Relaxed structures from a DFT study of the aqueous cleavage of the Al-O bond of AlF2(H2O)-OAl(OH)2(H2O) (a cluster model of Al2O3) by OH⁻; 3 further explicit waters, hydrolysis

They can include metastable forms and fragments. Learned potentials proposed many of the starting structures.

The reactants' complex (2 Al, 2 F, 13 H and 9 O atoms, charge -1, singlet), relaxed in B3LYP-D4 in a continuum of water:
26
pbc="F F F"
O -1.275 0.807 2.198
Al 0.126 0.803 1.136
O 1.582 1.54 1.805
O 0.688 -0.963 1.002
O -0.328 1.347 -0.427
Al -0.797 0.608 -1.899
O -2.031 -0.631 -1.606
F -1.393 1.738 -3.045
F 0.561 -0.147 -2.674
O -3.497 0.072 0.705
O 2.468 -1.052 -0.904
O 3.699 1.144 0.171
O -1.235 -2.502 0.146
H -1.176 0.49 3.106
H 1.528 2.462 2.092
H 1.413 -1.081 0.3
H -0.05 -1.607 0.743
H -3.06 -0.167 -0.141
H -2.506 -0.994 -2.367
H -2.745 0.324 1.29
H 1.878 -0.74 -1.622
H 2.982 -0.253 -0.625
H 3.764 1.901 -0.43
H 2.941 1.361 0.781
H -1.587 -1.86 -0.533
H -1.947 -2.597 0.797

The products' complex (2 Al, 2 F, 13 H and 9 O atoms, charge -1, singlet), relaxed in B3LYP-D4 in a continuum of water:
26
pbc="F F F"
O -1.565 -0.062 -0.309
Al -1.075 -1.743 -0.822
O -2.441 -2.672 -1.393
O 0.141 -1.421 -2.054
O -0.483 -2.421 0.686
Al 0.618 0.679 2.519
O -1.089 0.7 2.071
F 1.39 2.137 2.019
F 0.792 0.647 4.221
O 2.304 -0.266 -0.813
O 1.373 -0.684 1.742
O -0.871 1.996 -1.743
O 1.605 2.366 -0.741
H -1.33 0.729 -0.897
H -2.761 -2.503 -2.289
H 0.369 -2.142 -2.656
H 2.044 -0.409 0.133
H -0.315 -3.371 0.729
H -1.662 1.411 2.389
H 1.573 -0.698 -1.321
H -1.414 0.241 0.664
H 0.75 -1.384 1.432
H -1.421 2.774 -1.567
H 0.031 2.216 -1.377
H 1.519 2.449 0.23
H 1.918 1.429 -0.853
